Relaxed point defects in LiAlZrO4 (Imma)

Each is one defect in a periodic cell, named by the atoms that it adds and removes. Nearby atoms may have rearranged, and its site needn't be the most stable one. Unless it was free, the lattice is the bulk crystal's, which may come from another functional.

One O vacancy (Al12Li12O47Zr12), relaxed in r2SCAN:
83
Lattice="5.7376 0 8.4709 5.7376 0 -8.4709 -8.6065 9.5544 -12.7063" pbc="T T T"
Zr -0.175 9.553 -16.979
Zr -5.604 9.529 -16.876
O -1.355 7.885 -16.81
O 0.032 6.687 -14.863
O -5.704 9.148 -14.856
O -0.017 9.258 -14.889
Al -1.429 7.916 -14.822
O -2.888 9.151 -14.804
O -4.215 7.822 -12.869
O -1.512 7.977 -12.857
Zr 2.708 6.333 -12.774
O 1.529 8.024 -12.847
Zr -3.021 9.523 -12.778
O 1.508 4.683 -12.563
Zr -2.723 6.337 -12.644
Zr -8.435 9.514 -12.638
Li 0.005 8.177 -11.715
O 2.835 6.087 -10.674
O 2.893 3.517 -10.619
Al 1.429 4.73 -10.592
Al 4.293 4.868 -10.588
O -2.845 5.963 -10.625
O -0.032 5.963 -10.574
Li 2.866 7.73 -9.499
Li -2.889 8.175 -9.476
O -1.357 4.66 -8.617
O 1.348 4.788 -8.619
O 4.384 4.84 -8.625
Zr -0.137 6.346 -8.556
Zr 5.585 3.155 -8.543
Zr 0.118 3.158 -8.396
Zr -5.592 6.355 -8.433
O 4.391 1.497 -8.329
O 1.35 7.841 -8.343
O -4.395 8.031 -8.329
O -1.358 7.979 -8.334
Li -2.873 4.585 -7.46
Li 2.871 4.973 -7.479
O 5.768 0.329 -6.379
Al 4.297 1.553 -6.364
Al 7.161 1.736 -6.361
O 0.006 2.775 -6.372
O 5.696 2.913 -6.436
O -0.025 6.576 -6.447
Al 1.442 7.791 -6.369
Al -1.432 7.915 -6.362
Al -4.293 8.056 -6.365
O 2.832 2.783 -6.34
O 2.906 6.579 -6.286
O -2.9 6.69 -6.337
O -2.827 9.266 -6.273
Li 5.731 4.557 -5.268
Li -0.004 4.941 -5.269
O 1.516 1.47 -4.378
O 4.223 1.61 -4.387
O 7.256 1.647 -4.4
O -1.51 7.854 -4.396
Zr 2.73 3.157 -4.316
Zr -2.705 3.171 -4.187
O 4.219 4.649 -4.105
O -1.513 4.844 -4.096
O 1.511 4.792 -4.105
Li 0.008 7.539 -3.314
Li 0.004 1.34 -3.218
Li 5.732 1.795 -3.235
O 2.837 3.395 -2.207
O -0.034 3.497 -2.1
Al 4.3 4.609 -2.123
Al 1.432 4.727 -2.125
O 0.029 6.06 -2.057
O 5.758 3.393 -2.038
Li 8.602 1.35 -1.005
Li 2.86 1.793 -1.014
O 1.348 4.694 -0.154
O 7.072 1.472 0.132
O 4.364 1.601 0.141
O 1.355 1.661 0.141
O 5.726 0.204 2.03
Al 7.168 1.426 2.11
Al 4.28 1.531 2.121
O 8.635 0.216 2.192
O 2.89 2.934 2.198
O 4.199 1.489 4.107
